Relaxed structures from a DFT study of B at the Σ3 (111)[1-10] symmetric tilt grain boundary in fcc Rh

They can include metastable forms and reference structures, such as a clean host or a free molecule. Learned potentials proposed many of the starting structures, and made any amorphous part.

A periodic cell (1 B and 144 Rh atoms), relaxed in r2SCAN with the first 12 atoms held:
145
Lattice="8.0623 4.6548 0 -8.0623 4.6548 0 0 0 26.3366" pbc="T T T"
Rh -0.672 1.163 0
Rh 2.016 1.164 0
Rh -4.703 3.491 0
Rh -2.016 3.491 0
Rh 0.672 3.491 0
Rh 3.359 3.491 0
Rh 6.047 3.491 0
Rh -3.359 5.818 0
Rh -0.672 5.818 0
Rh 2.016 5.818 0
Rh 4.703 5.818 0
Rh 0.672 8.146 0
Rh 0.673 0.39 2.195
Rh -3.36 2.717 2.195
Rh -0.672 2.717 2.195
Rh 2.016 2.717 2.195
Rh 4.705 2.718 2.195
Rh -4.702 5.045 2.195
Rh -2.015 5.045 2.195
Rh 0.672 5.044 2.195
Rh 3.361 5.044 2.195
Rh 6.048 5.046 2.195
Rh -0.67 7.372 2.195
Rh 2.016 7.371 2.195
Rh -2.017 1.943 4.379
Rh 0.671 1.944 4.374
Rh 3.363 1.944 4.374
Rh -6.046 4.268 4.374
Rh -3.357 4.269 4.377
Rh -0.672 4.272 4.379
Rh 2.016 4.272 4.377
Rh 4.705 4.272 4.379
Rh 7.39 4.269 4.377
Rh -2.013 6.598 4.379
Rh 0.672 6.596 4.379
Rh 3.361 6.596 4.379
Rh 2.018 1.169 6.546
Rh -0.676 1.178 6.564
Rh -4.706 3.486 6.564
Rh -2.018 3.498 6.576
Rh 0.663 3.497 6.564
Rh 3.373 3.497 6.564
Rh 6.053 3.499 6.576
Rh -3.351 5.833 6.564
Rh -0.67 5.824 6.573
Rh 2.018 5.819 6.576
Rh 4.705 5.823 6.573
Rh 0.678 8.141 6.564
Rh 0.59 0.345 8.707
Rh 2.018 2.821 8.708
Rh -4.614 4.999 8.708
Rh -3.357 2.708 8.784
Rh -0.691 2.734 8.771
Rh 4.727 2.734 8.771
Rh -2.002 5.057 8.784
Rh 0.663 5.055 8.784
Rh 3.375 5.055 8.784
Rh 6.039 5.056 8.784
Rh -0.668 7.363 8.784
Rh 2.019 7.351 8.771
B 2.019 1.17 9.885
Rh -2.023 1.939 10.977
Rh -3.334 4.261 10.991
Rh -0.668 4.287 10.977
Rh 2.019 4.299 10.991
Rh 4.706 4.288 10.977
Rh 7.372 4.262 10.991
Rh -2.001 6.594 10.977
Rh 0.663 6.596 10.977
Rh 3.374 6.595 10.977
Rh 0.589 1.997 11.057
Rh 3.449 1.996 11.058
Rh -6.043 4.174 11.057
Rh -0.678 1.163 13.204
Rh 2.018 1.17 13.223
Rh -4.689 3.495 13.205
Rh -2.009 3.496 13.19
Rh 0.677 3.509 13.205
Rh 3.36 3.509 13.205
Rh 6.045 3.496 13.19
Rh -3.348 5.817 13.205
Rh -0.669 5.825 13.192
Rh 2.019 5.829 13.19
Rh 4.706 5.825 13.192
Rh 0.663 8.149 13.204
Rh -2.012 1.946 15.391
Rh 0.674 1.948 15.396
Rh 3.366 1.948 15.397
Rh -6.042 4.272 15.396
Rh -3.353 4.273 15.398
Rh -0.667 4.276 15.391
Rh 2.02 4.277 15.398
Rh 4.707 4.276 15.391
Rh 7.393 4.273 15.398
Rh -2.01 6.601 15.391
Rh 0.675 6.602 15.391
Rh 3.365 6.602 15.391
Rh 0.674 0.394 17.577
Rh -3.355 2.721 17.577
Rh -0.669 2.722 17.576
Rh 2.019 2.723 17.577
Rh 4.708 2.723 17.576
Rh -4.698 5.049 17.577
Rh -2.01 5.05 17.577
Rh 6.049 5.049 17.577
Rh 0.675 5.051 17.577
Rh 3.364 5.051 17.577
Rh -0.669 7.376 17.577
Rh 2.019 7.376 17.576
Rh -0.668 1.17 19.768
Rh 2.019 1.169 19.767
Rh -4.7 3.497 19.768
Rh -2.012 3.497 19.768
Rh 0.675 3.497 19.768
Rh 3.363 3.497 19.768
Rh 6.05 3.497 19.768
Rh -3.356 5.824 19.768
Rh -0.668 5.824 19.768
Rh 2.019 5.824 19.768
Rh 4.706 5.824 19.768
Rh 0.676 8.152 19.768
Rh -2.013 1.944 21.959
Rh 0.675 1.944 21.959
Rh 3.362 1.944 21.959
Rh -6.044 4.271 21.959
Rh -3.356 4.271 21.959
Rh -0.669 4.271 21.959
Rh 2.018 4.271 21.959
Rh 4.706 4.271 21.959
Rh 7.394 4.271 21.959
Rh -2.013 6.599 21.959
Rh 0.675 6.599 21.959
Rh 3.362 6.599 21.959
Rh 0.673 0.39 24.142
Rh -3.359 2.717 24.142
Rh -0.671 2.717 24.142
Rh 2.016 2.717 24.142
Rh 4.704 2.717 24.142
Rh -4.702 5.045 24.142
Rh -2.015 5.045 24.142
Rh 0.673 5.044 24.142
Rh 3.36 5.044 24.142
Rh 6.048 5.045 24.142
Rh -0.671 7.372 24.142
Rh 2.016 7.372 24.142

A periodic cell (1 B and 144 Rh atoms), relaxed in r2SCAN with the first 12 atoms held:
145
Lattice="8.0623 4.6548 0 -8.0623 4.6548 0 0 0 26.3366" pbc="T T T"
Rh -0.672 1.163 0
Rh 2.016 1.164 0
Rh -4.703 3.491 0
Rh -2.016 3.491 0
Rh 0.672 3.491 0
Rh 3.359 3.491 0
Rh 6.047 3.491 0
Rh -3.359 5.818 0
Rh -0.672 5.818 0
Rh 2.016 5.818 0
Rh 4.703 5.818 0
Rh 0.672 8.146 0
Rh 0.67 0.387 2.194
Rh -3.361 2.715 2.194
Rh -0.674 2.714 2.194
Rh 2.014 2.714 2.194
Rh 4.702 2.714 2.194
Rh -4.705 5.042 2.194
Rh -2.017 5.042 2.194
Rh 0.67 5.041 2.194
Rh 3.358 5.041 2.194
Rh 6.045 5.042 2.194
Rh -0.673 7.369 2.193
Rh 2.014 7.369 2.194
Rh -2.02 1.938 4.377
Rh 0.669 1.937 4.377
Rh 3.357 1.938 4.377
Rh -6.05 4.265 4.376
Rh -3.363 4.266 4.375
Rh -0.676 4.263 4.375
Rh 2.013 4.263 4.375
Rh 4.701 4.266 4.376
Rh 7.388 4.265 4.376
Rh -2.017 6.592 4.375
Rh 0.669 6.591 4.377
Rh 3.354 6.592 4.375
Rh -0.679 1.163 6.564
Rh 2.015 1.163 6.563
Rh -4.705 3.487 6.565
Rh -2.021 3.491 6.569
Rh 0.667 3.491 6.565
Rh 3.357 3.49 6.568
Rh 6.041 3.487 6.566
Rh -3.361 5.816 6.568
Rh -0.677 5.813 6.568
Rh 2.012 5.813 6.569
Rh 4.696 5.816 6.568
Rh 0.668 8.14 6.564
Rh 0.667 0.385 8.734
Rh -3.369 2.716 8.766
Rh -0.69 2.714 8.75
Rh 2.026 2.714 8.75
Rh 4.705 2.716 8.765
Rh -2.02 5.04 8.762
Rh 0.667 5.033 8.766
Rh 3.355 5.039 8.762
Rh -4.699 5.051 8.75
Rh 6.033 5.051 8.751
Rh -0.671 7.354 8.751
Rh 2.006 7.354 8.75
Rh 0.665 2.047 10.878
Rh -5.957 4.207 10.878
Rh 7.289 4.208 10.879
Rh -2.043 1.948 10.957
Rh 3.374 1.948 10.956
Rh -3.35 4.271 10.967
Rh -0.693 4.272 10.967
Rh 2.024 4.272 10.967
Rh 4.682 4.271 10.966
Rh -2.022 6.573 10.966
Rh 0.666 6.566 10.957
Rh 3.354 6.573 10.967
B 0.666 0.384 12.008
Rh -0.746 1.198 13.238
Rh 2.075 1.198 13.238
Rh -4.692 3.475 13.183
Rh -2.023 3.49 13.182
Rh 0.664 3.508 13.183
Rh 3.352 3.49 13.182
Rh 6.02 3.475 13.183
Rh -3.363 5.812 13.182
Rh -0.683 5.812 13.182
Rh 2.012 5.812 13.182
Rh 4.692 5.811 13.182
Rh 0.664 8.064 13.238
Rh -2.04 1.947 15.425
Rh 0.667 1.943 15.404
Rh 3.373 1.947 15.425
Rh -6.046 4.261 15.404
Rh -3.365 4.267 15.39
Rh -0.679 4.261 15.389
Rh 2.013 4.261 15.389
Rh 4.7 4.267 15.389
Rh 7.38 4.26 15.405
Rh -2.017 6.591 15.389
Rh 0.667 6.569 15.425
Rh 3.351 6.59 15.389
Rh 0.667 0.385 17.579
Rh -3.37 2.715 17.587
Rh -0.678 2.713 17.58
Rh 2.011 2.712 17.58
Rh 4.704 2.716 17.586
Rh -4.707 5.04 17.58
Rh -2.021 5.039 17.576
Rh 0.667 5.033 17.587
Rh 3.354 5.039 17.576
Rh 6.04 5.04 17.58
Rh -0.677 7.366 17.58
Rh 2.011 7.366 17.58
Rh -0.676 1.161 19.77
Rh 2.012 1.161 19.77
Rh -4.707 3.489 19.77
Rh -2.02 3.489 19.772
Rh 0.668 3.489 19.77
Rh 3.356 3.489 19.772
Rh 6.043 3.488 19.77
Rh -3.362 5.816 19.772
Rh -0.676 5.815 19.772
Rh 2.012 5.815 19.772
Rh 4.698 5.816 19.772
Rh 0.668 8.143 19.77
Rh -2.018 1.938 21.961
Rh 0.669 1.937 21.96
Rh 3.357 1.938 21.961
Rh -6.05 4.266 21.96
Rh -3.362 4.266 21.962
Rh -0.674 4.265 21.961
Rh 2.013 4.265 21.961
Rh 4.701 4.266 21.961
Rh 7.389 4.266 21.961
Rh -2.017 6.593 21.961
Rh 0.67 6.592 21.961
Rh 3.356 6.593 21.961
Rh 0.67 0.387 24.144
Rh -3.362 2.714 24.143
Rh -0.674 2.714 24.142
Rh 2.013 2.714 24.142
Rh 4.701 2.714 24.144
Rh -4.705 5.041 24.142
Rh -2.018 5.041 24.143
Rh 0.67 5.041 24.143
Rh 3.357 5.041 24.143
Rh 6.044 5.041 24.142
Rh -0.674 7.368 24.142
Rh 2.013 7.369 24.142

A periodic cell (1 B and 143 Rh atoms), relaxed in r2SCAN with the first 12 atoms held:
144
Lattice="8.0623 4.6548 0 -8.0623 4.6548 0 0 0 26.3366" pbc="T T T"
Rh -0.672 1.163 0
Rh 2.016 1.164 0
Rh -4.703 3.491 0
Rh -2.016 3.491 0
Rh 0.672 3.491 0
Rh 3.359 3.491 0
Rh 6.047 3.491 0
Rh -3.359 5.818 0
Rh -0.672 5.818 0
Rh 2.016 5.818 0
Rh 4.703 5.818 0
Rh 0.672 8.146 0
Rh 0.672 0.387 2.2
Rh -3.361 2.715 2.2
Rh -0.674 2.714 2.2
Rh 2.014 2.713 2.2
Rh 4.702 2.714 2.2
Rh -4.706 5.041 2.201
Rh -2.018 5.042 2.2
Rh 0.671 5.042 2.202
Rh 3.358 5.041 2.2
Rh 6.046 5.043 2.202
Rh -0.674 7.369 2.2
Rh 2.015 7.37 2.2
Rh -2.02 1.934 4.386
Rh 0.668 1.936 4.389
Rh 3.354 1.936 4.384
Rh -6.057 4.261 4.399
Rh -3.365 4.264 4.384
Rh -0.675 4.264 4.386
Rh 2.009 4.266 4.386
Rh 4.699 4.266 4.386
Rh 7.387 4.266 4.388
Rh -2.017 6.593 4.387
Rh 0.669 6.592 4.388
Rh 3.354 6.592 4.389
Rh -0.673 1.158 6.586
Rh 2.018 1.166 6.592
Rh -4.7 3.493 6.592
Rh -2.027 3.474 6.565
Rh 0.661 3.492 6.587
Rh 3.339 3.49 6.565
Rh -3.362 5.817 6.566
Rh -0.677 5.82 6.584
Rh 2.01 5.82 6.586
Rh 4.699 5.809 6.587
Rh -2.017 8.14 6.584
Rh 0.669 8.144 6.59
Rh -3.361 2.695 8.778
Rh -0.679 2.713 8.789
Rh 1.997 2.724 8.778
Rh 4.723 2.775 8.764
Rh -7.384 5.043 8.792
Rh -4.71 5.038 8.786
Rh -1.954 5.03 8.764
Rh 3.353 5.037 8.789
Rh 6.061 5.043 8.797
Rh 0.679 5.056 8.797
Rh -0.664 7.375 8.805
Rh 2.019 7.375 8.792
B -2.969 6.044 10.195
Rh -2.036 1.932 10.976
Rh 0.639 1.93 10.971
Rh 3.342 1.972 11.026
Rh -3.34 4.237 11.026
Rh 4.728 4.245 10.992
Rh -6.075 4.251 10.979
Rh -0.678 4.3 10.992
Rh 1.999 4.253 10.976
Rh 0.623 6.59 10.98
Rh 3.334 6.571 10.971
Rh -0.701 8.882 10.98
Rh -0.699 5.831 13.147
Rh -2.018 8.117 13.147
Rh -0.686 1.158 13.173
Rh -4.717 3.49 13.173
Rh -2.013 3.487 13.179
Rh 0.669 3.49 13.173
Rh 3.356 3.496 13.179
Rh -6.055 5.808 13.173
Rh -3.34 5.83 13.174
Rh 2.003 5.809 13.173
Rh 4.701 5.817 13.173
Rh 0.659 8.139 13.167
Rh -2.016 6.594 15.35
Rh -2.018 1.939 15.373
Rh 0.669 1.937 15.369
Rh -6.051 4.265 15.375
Rh -3.363 4.267 15.369
Rh -0.672 4.268 15.37
Rh 2.013 4.266 15.373
Rh 4.704 4.266 15.37
Rh 7.386 4.265 15.367
Rh -4.705 6.592 15.369
Rh 0.668 6.592 15.367
Rh 3.355 6.594 15.369
Rh 0.665 0.385 17.555
Rh -3.363 2.715 17.553
Rh -0.674 2.715 17.554
Rh 2.014 2.713 17.553
Rh -4.706 5.041 17.559
Rh -2.018 5.043 17.557
Rh 0.668 5.042 17.56
Rh 3.358 5.041 17.554
Rh 6.044 5.04 17.56
Rh -3.361 7.368 17.557
Rh -0.677 7.367 17.557
Rh 2.01 7.366 17.555
Rh -0.675 1.163 19.752
Rh 2.012 1.162 19.752
Rh -4.706 3.489 19.752
Rh -2.018 3.49 19.751
Rh 0.669 3.49 19.753
Rh 3.357 3.489 19.751
Rh 6.044 3.489 19.754
Rh -3.362 5.817 19.753
Rh -0.675 5.817 19.754
Rh 2.013 5.816 19.752
Rh 4.7 5.817 19.753
Rh 0.669 8.144 19.753
Rh -2.017 1.939 21.947
Rh 0.671 1.939 21.947
Rh 3.358 1.939 21.949
Rh -6.049 4.266 21.948
Rh -3.361 4.266 21.949
Rh -0.673 4.266 21.95
Rh 2.015 4.266 21.947
Rh 4.702 4.266 21.95
Rh 7.389 4.266 21.95
Rh -2.017 6.593 21.949
Rh 0.671 6.593 21.95
Rh 3.358 6.593 21.947
Rh 0.671 0.387 24.136
Rh -3.361 2.714 24.136
Rh -0.673 2.714 24.136
Rh 2.014 2.715 24.136
Rh 4.702 2.714 24.137
Rh -4.704 5.042 24.137
Rh -2.017 5.042 24.136
Rh 0.671 5.042 24.137
Rh 3.358 5.042 24.136
Rh 6.046 5.042 24.137
Rh -0.673 7.37 24.136
Rh 2.014 7.369 24.136

A periodic cell (1 B and 143 Rh atoms), relaxed in r2SCAN with the first 12 atoms held:
144
Lattice="8.0623 4.6548 0 -8.0623 4.6548 0 0 0 26.3366" pbc="T T T"
Rh -0.672 1.163 0
Rh 2.016 1.164 0
Rh -4.703 3.491 0
Rh -2.016 3.491 0
Rh 0.672 3.491 0
Rh 3.359 3.491 0
Rh 6.047 3.491 0
Rh -3.359 5.818 0
Rh -0.672 5.818 0
Rh 2.016 5.818 0
Rh 4.703 5.818 0
Rh 0.672 8.146 0
Rh 0.67 0.387 2.201
Rh -3.361 2.715 2.201
Rh -0.674 2.715 2.201
Rh 2.013 2.715 2.201
Rh 4.701 2.715 2.2
Rh -4.706 5.043 2.201
Rh -2.018 5.043 2.199
Rh 0.67 5.043 2.201
Rh 3.357 5.042 2.201
Rh 6.044 5.042 2.201
Rh -0.674 7.37 2.201
Rh 2.013 7.37 2.201
Rh -2.019 1.939 4.388
Rh 0.667 1.939 4.389
Rh 3.355 1.939 4.388
Rh -6.052 4.266 4.391
Rh -3.363 4.267 4.388
Rh -0.674 4.265 4.39
Rh 2.011 4.266 4.389
Rh 4.698 4.267 4.391
Rh 7.386 4.266 4.387
Rh -2.02 6.593 4.387
Rh 0.668 6.593 4.388
Rh 3.356 6.593 4.387
Rh -0.675 1.162 6.585
Rh 2.012 1.162 6.586
Rh -4.707 3.49 6.583
Rh -2.019 3.489 6.581
Rh 0.674 3.486 6.595
Rh 3.355 3.489 6.586
Rh 6.042 3.49 6.583
Rh -3.365 5.818 6.587
Rh -0.674 5.816 6.581
Rh 2.012 5.816 6.585
Rh 4.698 5.813 6.582
Rh 0.671 8.147 6.582
Rh 0.665 0.391 8.784
Rh -3.358 2.699 8.761
Rh -0.683 2.717 8.788
Rh 2.008 2.715 8.787
Rh 4.695 2.713 8.785
Rh -4.708 5.045 8.785
Rh -2.02 5.041 8.766
Rh 0.661 5.045 8.788
Rh 3.35 5.041 8.783
Rh 6.042 5.035 8.783
Rh -0.661 7.37 8.76
Rh 2.016 7.372 8.783
Rh -2.028 1.927 10.967
Rh 0.659 1.945 10.98
Rh 3.343 1.943 11.009
Rh -6.067 4.28 10.982
Rh -3.424 4.266 10.964
Rh -0.679 4.265 10.967
Rh 1.999 4.266 10.979
Rh 4.676 4.269 10.982
Rh 7.381 4.262 10.976
Rh -2.052 6.643 10.963
Rh 0.673 6.602 10.967
Rh 3.354 6.596 10.975
B -2.532 5.337 12.448
Rh -0.67 1.145 13.172
Rh -4.716 3.521 13.184
Rh -2.044 3.485 13.202
Rh 0.673 3.483 13.178
Rh 3.366 3.471 13.179
Rh 6.007 3.475 13.184
Rh -6.032 5.812 13.18
Rh -0.686 5.835 13.203
Rh 2.028 5.815 13.172
Rh 4.714 5.818 13.174
Rh 0.672 8.127 13.174
Rh -4.688 6.58 15.339
Rh -2.018 1.929 15.381
Rh 0.673 1.939 15.367
Rh -6.04 4.27 15.369
Rh -3.366 4.286 15.358
Rh -0.677 4.265 15.388
Rh 2.013 4.259 15.367
Rh 4.699 4.252 15.368
Rh -2.04 6.583 15.358
Rh 0.676 6.594 15.381
Rh 3.366 6.592 15.366
Rh -0.671 8.909 15.366
Rh 0.671 0.387 17.556
Rh -3.362 2.712 17.557
Rh -0.676 2.711 17.558
Rh 2.015 2.711 17.556
Rh -4.704 5.041 17.554
Rh -2.02 5.041 17.559
Rh 0.67 5.042 17.559
Rh 3.356 5.037 17.556
Rh 6.046 5.033 17.56
Rh -3.362 7.364 17.553
Rh -0.674 7.366 17.557
Rh 2.019 7.368 17.56
Rh 0.676 3.485 19.744
Rh -3.362 5.816 19.749
Rh 4.701 5.821 19.744
Rh 0.665 8.14 19.744
Rh -0.674 1.161 19.755
Rh -4.706 3.49 19.755
Rh -2.017 3.489 19.756
Rh 3.358 3.489 19.755
Rh 6.043 3.489 19.755
Rh -6.048 5.815 19.755
Rh -0.674 5.814 19.756
Rh 2.014 5.816 19.755
Rh -2.017 1.938 21.948
Rh 0.671 1.938 21.948
Rh -6.049 4.265 21.948
Rh -3.36 4.266 21.949
Rh -0.671 4.264 21.948
Rh 2.015 4.265 21.949
Rh 4.702 4.266 21.948
Rh -4.704 6.592 21.949
Rh -2.017 6.592 21.949
Rh 0.671 6.593 21.948
Rh 3.359 6.593 21.948
Rh -0.673 8.918 21.948
Rh -3.361 2.714 24.136
Rh -0.673 2.713 24.135
Rh 2.014 2.714 24.136
Rh -7.392 5.04 24.135
Rh -4.704 5.041 24.138
Rh -2.017 5.041 24.138
Rh 0.671 5.041 24.135
Rh 3.358 5.041 24.135
Rh 6.045 5.041 24.136
Rh -3.36 7.368 24.138
Rh -0.673 7.368 24.136
Rh 2.014 7.368 24.136

A periodic cell (1 B and 144 Rh atoms), relaxed in r2SCAN with the first 12 atoms held:
145
Lattice="8.0623 4.6548 0 -8.0623 4.6548 0 0 0 26.3366" pbc="T T T"
Rh -0.672 1.163 0
Rh 2.016 1.164 0
Rh -4.703 3.491 0
Rh -2.016 3.491 0
Rh 0.672 3.491 0
Rh 3.359 3.491 0
Rh 6.047 3.491 0
Rh -3.359 5.818 0
Rh -0.672 5.818 0
Rh 2.016 5.818 0
Rh 4.703 5.818 0
Rh 0.672 8.146 0
Rh 0.673 0.389 2.189
Rh -3.36 2.714 2.192
Rh -0.674 2.716 2.192
Rh 2.015 2.715 2.191
Rh 4.703 2.715 2.19
Rh -4.704 5.042 2.191
Rh -2.018 5.043 2.19
Rh 0.67 5.043 2.192
Rh 3.358 5.04 2.19
Rh 6.047 5.043 2.192
Rh -0.671 7.37 2.192
Rh 2.015 7.368 2.192
Rh -2.018 1.939 4.375
Rh 0.668 1.94 4.37
Rh 3.357 1.939 4.368
Rh -6.049 4.263 4.37
Rh -3.361 4.263 4.371
Rh -0.68 4.269 4.367
Rh 2.011 4.268 4.371
Rh 4.704 4.267 4.37
Rh 7.395 4.27 4.367
Rh -2.015 6.595 4.37
Rh 0.67 6.593 4.375
Rh 3.357 6.587 4.367
Rh -4.706 3.474 6.544
Rh 0.655 3.498 6.544
Rh 6.059 3.499 6.542
Rh -0.673 1.164 6.568
Rh 2.01 1.161 6.55
Rh -2.019 3.49 6.569
Rh 3.357 3.494 6.55
Rh -3.358 5.816 6.55
Rh -0.675 5.818 6.569
Rh 2.013 5.816 6.569
Rh 4.701 5.817 6.569
Rh 0.671 8.145 6.568
Rh 1.955 2.748 8.686
Rh 4.763 2.75 8.684
Rh -4.705 4.974 8.686
Rh 0.676 0.391 8.772
Rh -3.359 2.705 8.764
Rh -0.684 2.717 8.765
Rh -2.025 5.046 8.773
Rh 0.663 5.049 8.764
Rh 3.357 5.034 8.773
Rh 6.053 5.05 8.764
Rh -0.663 7.372 8.764
Rh 2.01 7.359 8.765
Rh 3.359 1.94 10.607
Rh -2.02 1.939 10.951
Rh 0.67 1.943 10.962
Rh -6.045 4.265 10.962
Rh -3.368 4.264 10.962
Rh -0.676 4.265 10.966
Rh 2.009 4.262 10.962
Rh 4.703 4.262 10.961
Rh 7.388 4.266 10.966
Rh -2.02 6.598 10.961
Rh 0.669 6.592 10.951
Rh 3.355 6.592 10.966
B 3.34 1.93 12.475
Rh -0.718 1.167 13.17
Rh -4.711 3.491 13.183
Rh -2.01 3.454 13.17
Rh 0.667 3.485 13.183
Rh 6.038 3.487 13.183
Rh -0.641 5.821 13.169
Rh 1.985 5.843 13.17
Rh 4.72 5.845 13.169
Rh 0.65 8.105 13.17
Rh 1.839 1.062 13.32
Rh 3.353 3.673 13.313
Rh -3.206 5.723 13.313
Rh -2.02 1.938 15.404
Rh 3.355 1.937 15.417
Rh 0.649 1.952 15.43
Rh -6.048 4.242 15.43
Rh -3.367 4.244 15.427
Rh -0.679 4.267 15.394
Rh 1.991 4.273 15.427
Rh 4.719 4.273 15.426
Rh 7.389 4.266 15.395
Rh -2.003 6.606 15.426
Rh 0.667 6.592 15.404
Rh 3.355 6.589 15.394
Rh 0.664 0.384 17.593
Rh -3.364 2.706 17.593
Rh -0.683 2.717 17.594
Rh 2.009 2.715 17.591
Rh 4.701 2.715 17.59
Rh -4.707 5.038 17.591
Rh -2.017 5.039 17.592
Rh 0.661 5.044 17.593
Rh 3.355 5.044 17.592
Rh 6.048 5.044 17.593
Rh -0.67 7.371 17.593
Rh 2.011 7.36 17.594
Rh -0.674 1.164 19.782
Rh 2.013 1.162 19.776
Rh -4.707 3.488 19.779
Rh -2.022 3.49 19.782
Rh 0.667 3.49 19.779
Rh 3.356 3.489 19.776
Rh 6.044 3.49 19.778
Rh -3.363 5.817 19.776
Rh -0.677 5.819 19.782
Rh 2.011 5.814 19.782
Rh 4.701 5.815 19.782
Rh 0.671 8.144 19.782
Rh -2.018 1.939 21.968
Rh 0.67 1.939 21.967
Rh 3.357 1.939 21.964
Rh -6.048 4.266 21.967
Rh -3.362 4.266 21.967
Rh -0.675 4.266 21.967
Rh 2.013 4.265 21.967
Rh 4.701 4.265 21.967
Rh 7.389 4.266 21.967
Rh -2.018 6.594 21.967
Rh 0.67 6.593 21.968
Rh 3.357 6.592 21.967
Rh 0.67 0.387 24.146
Rh -3.361 2.714 24.146
Rh -0.674 2.714 24.146
Rh 2.014 2.714 24.145
Rh 4.701 2.714 24.145
Rh -4.705 5.042 24.145
Rh -2.018 5.042 24.146
Rh 0.67 5.042 24.146
Rh 3.357 5.041 24.146
Rh 6.045 5.041 24.146
Rh -0.674 7.369 24.146
Rh 2.013 7.369 24.146

A slab (1 B and 144 Rh atoms, net moment 8 μB), relaxed in r2SCAN with the first 12 atoms held:
145
Lattice="8.0623 4.6548 0 -8.0623 4.6548 0 0 0 37.06" pbc="T T F"
Rh -0.671 1.163 19.633
Rh -4.702 3.491 19.633
Rh -2.015 3.491 19.633
Rh 0.672 3.491 19.633
Rh 3.36 3.491 19.633
Rh 6.047 3.491 19.633
Rh -6.046 5.818 19.633
Rh -3.359 5.818 19.633
Rh -0.671 5.818 19.633
Rh 2.016 5.818 19.633
Rh 4.704 5.818 19.633
Rh 0.672 8.146 19.633
Rh -0.679 1.16 6.508
Rh 2.009 1.16 6.508
Rh -4.71 3.487 6.508
Rh -2.023 3.487 6.508
Rh 0.665 3.487 6.508
Rh 3.352 3.487 6.508
Rh 6.04 3.487 6.508
Rh -3.366 5.815 6.508
Rh -0.679 5.815 6.508
Rh 2.009 5.815 6.508
Rh 4.696 5.815 6.508
Rh 0.665 8.142 6.508
Rh -2.02 1.937 8.662
Rh 0.668 1.937 8.662
Rh 3.355 1.937 8.662
Rh -6.051 4.265 8.662
Rh -3.363 4.265 8.662
Rh -0.676 4.265 8.662
Rh 2.011 4.265 8.662
Rh 4.699 4.265 8.662
Rh 7.386 4.265 8.662
Rh -2.02 6.592 8.662
Rh 0.668 6.592 8.662
Rh 3.355 6.592 8.662
Rh 0.667 0.385 10.84
Rh -3.364 2.713 10.84
Rh -0.676 2.713 10.84
Rh 2.011 2.713 10.84
Rh 4.699 2.713 10.84
Rh -4.707 5.04 10.84
Rh -2.02 5.04 10.84
Rh 0.667 5.04 10.84
Rh 3.355 5.04 10.84
Rh 6.042 5.04 10.84
Rh -0.676 7.367 10.84
Rh 2.011 7.367 10.84
Rh -0.676 1.161 13.046
Rh 2.011 1.161 13.046
Rh -4.707 3.489 13.046
Rh -2.02 3.489 13.046
Rh 0.668 3.489 13.046
Rh 3.355 3.489 13.046
Rh 6.043 3.489 13.046
Rh -3.363 5.816 13.046
Rh -0.676 5.816 13.046
Rh 2.011 5.816 13.046
Rh 4.699 5.816 13.046
Rh 0.668 8.143 13.046
Rh -2.018 1.938 15.243
Rh 0.669 1.938 15.243
Rh 3.357 1.938 15.242
Rh -6.049 4.265 15.243
Rh -3.362 4.265 15.243
Rh -0.675 4.265 15.243
Rh 2.013 4.265 15.243
Rh 4.7 4.265 15.243
Rh 7.388 4.265 15.242
Rh -2.018 6.593 15.243
Rh 0.669 6.593 15.243
Rh 3.357 6.593 15.243
Rh 0.671 0.387 17.432
Rh -3.361 2.715 17.431
Rh -0.673 2.714 17.431
Rh 2.014 2.714 17.431
Rh 4.702 2.714 17.431
Rh -4.704 5.042 17.431
Rh -2.017 5.042 17.431
Rh 0.671 5.042 17.431
Rh 3.358 5.042 17.431
Rh 6.046 5.042 17.431
Rh -0.673 7.369 17.431
Rh 2.014 7.369 17.432
Rh 0.672 0.388 21.835
Rh -3.358 2.715 21.836
Rh -0.672 2.716 21.836
Rh 2.016 2.716 21.835
Rh 4.704 2.715 21.836
Rh -4.702 5.042 21.835
Rh -2.014 5.043 21.836
Rh 0.672 5.043 21.836
Rh 3.361 5.043 21.836
Rh 6.047 5.043 21.836
Rh -0.671 7.369 21.836
Rh 2.016 7.369 21.836
Rh -2.015 1.938 24.026
Rh 0.671 1.94 24.02
Rh 3.36 1.94 24.02
Rh -6.047 4.266 24.02
Rh -3.357 4.265 24.022
Rh -0.671 4.267 24.026
Rh 2.015 4.269 24.022
Rh 4.702 4.266 24.026
Rh 7.388 4.265 24.023
Rh -2.016 6.593 24.026
Rh 0.671 6.595 24.026
Rh 3.36 6.595 24.026
Rh -0.679 1.171 26.223
Rh 2.014 1.163 26.207
Rh -4.709 3.48 26.222
Rh -2.019 3.491 26.238
Rh 0.659 3.491 26.222
Rh 3.37 3.49 26.222
Rh 6.048 3.491 26.238
Rh -3.355 5.827 26.222
Rh -0.673 5.817 26.229
Rh 2.014 5.814 26.237
Rh 4.702 5.817 26.229
Rh 0.675 8.135 26.223
Rh 0.615 0.354 28.37
Rh -3.365 2.712 28.42
Rh -0.679 2.717 28.432
Rh 4.707 2.717 28.433
Rh 2.015 2.781 28.369
Rh -4.646 5.008 28.369
Rh -2.017 5.048 28.42
Rh 0.666 5.038 28.42
Rh 3.364 5.038 28.42
Rh 6.047 5.047 28.42
Rh -0.668 7.367 28.42
Rh 2.014 7.362 28.432
B 2.017 1.164 29.667
Rh -2.039 1.926 30.576
Rh -3.349 4.257 30.59
Rh -0.675 4.287 30.577
Rh 2.013 4.28 30.59
Rh 4.701 4.287 30.577
Rh 7.373 4.256 30.592
Rh -1.999 6.582 30.577
Rh 0.649 6.58 30.576
Rh 3.375 6.581 30.577
Rh 0.56 2 30.773
Rh 3.466 2.001 30.78
Rh -6.051 4.139 30.773
